Relaxed structures: Pnma MoO3(100) on Immm Sr2PdO3(001)

1 cell of MoO3(100) on 1 of Sr2PdO3(001), with [010] along [100]; the film is strained by +2.3% and −4.6% in the plane and +2.7% along its normal. The learned potential PET-MAD placed the film on the substrate, for up to three pairs of terminations. DFT then relaxed up to 6 Å on each side of the interface, with the rest of the substrate held and the rest of the film rigid, and the same atoms of each slab alone.

The interface (6 Mo, 30 O, 4 Pd and 8 Sr atoms), relaxed in r2SCAN+rVV10:
48
Lattice="3.5184 0 0 0 3.9924 0 0 0 60.48" pbc="T T F"
O 1.761 1.996 7.075
Sr 3.515 3.991 7.215
O 1.753 3.991 9.031
Pd 1.761 1.994 9.114
Sr 3.516 3.992 10.978
O 1.76 1.995 11.162
O 0 0 13.441
Sr 1.759 1.996 13.611
Pd 0 0 15.491
O 0 1.996 15.491
Sr 1.759 1.996 17.37
O 0 0 17.54
O 1.759 1.996 19.831
Sr 0 0 20.001
O 1.759 0 21.88
Pd 1.759 1.996 21.88
Sr 0 0 23.76
O 1.759 1.996 23.929
O 3.499 0.003 26.21
Sr 1.781 1.999 26.401
Pd 3.465 0.005 28.274
O 0.119 2.001 28.301
O 3.458 0.007 30.262
Sr 1.753 2.001 30.262
O 1.646 2.147 32.836
Mo 1.647 2.323 34.527
O 1.647 0.087 34.681
O 3.406 2.024 35.159
O 1.647 2.066 36.952
O 3.406 3.96 37.368
Mo 3.407 1.69 37.575
O 3.407 1.881 39.236
O 1.643 3.88 39.832
Mo 1.645 3.713 41.5
O 1.645 1.998 41.725
O 3.403 0.107 42.103
O 1.663 0.023 43.913
O 3.422 2.129 44.295
Mo 3.423 0.413 44.517
O 3.423 0.23 46.182
O 1.662 2.231 46.779
Mo 1.661 2.398 48.444
O 1.661 0.12 48.674
O 3.419 2.016 49.057
O 1.659 2.082 50.942
O 3.417 3.975 51.355
Mo 3.417 1.708 51.563
O 3.417 1.901 53.218

The slab of Immm Sr2PdO3(001) alone (12 O, 4 Pd and 8 Sr atoms), relaxed in r2SCAN+rVV10:
24
Lattice="3.5184 0 0 0 3.9924 0 0 0 38.4" pbc="T T F"
O 1.761 1.996 7.584
Sr 3.515 3.991 7.723
O 1.753 3.991 9.54
Pd 1.761 1.994 9.622
Sr 3.516 3.992 11.486
O 1.76 1.995 11.671
O 0 0 13.95
Sr 1.759 1.996 14.12
Pd 0 0 15.999
O 0 1.996 15.999
Sr 1.759 1.996 17.878
O 0 0 18.048
O 1.759 1.996 20.34
Sr 0 0 20.509
O 1.759 0 22.389
Pd 1.759 1.996 22.389
Sr 0 0 24.268
O 1.759 1.996 24.438
O 3.498 0.001 26.719
Sr 1.781 1.997 26.891
Pd 3.476 0.001 28.778
O 0.119 1.997 28.822
Sr 1.786 1.998 30.654
O 3.494 0.001 30.82

The strained slab of Pnma MoO3(100) alone (6 Mo and 18 O atoms), relaxed in r2SCAN+rVV10:
24
Lattice="3.5184 0 0 0 3.9924 0 0 0 33.6" pbc="T T F"
O 1.661 2.171 6.663
Mo 1.661 2.369 8.318
O 1.661 0.104 8.515
O 3.421 1.988 8.935
O 1.651 2.059 10.757
O 3.411 3.945 11.156
Mo 3.41 1.673 11.368
O 3.412 1.864 13.029
O 1.649 3.863 13.625
Mo 1.65 3.695 15.293
O 1.651 1.98 15.518
O 3.408 0.089 15.896
O 1.669 0.005 17.706
O 3.428 2.112 18.088
Mo 3.428 0.396 18.309
O 3.428 0.213 19.975
O 1.668 2.213 20.572
Mo 1.666 2.38 22.237
O 1.666 0.103 22.466
O 3.424 1.998 22.85
O 1.665 2.065 24.735
O 3.423 3.957 25.148
Mo 3.423 1.691 25.356
O 3.422 1.884 27.011
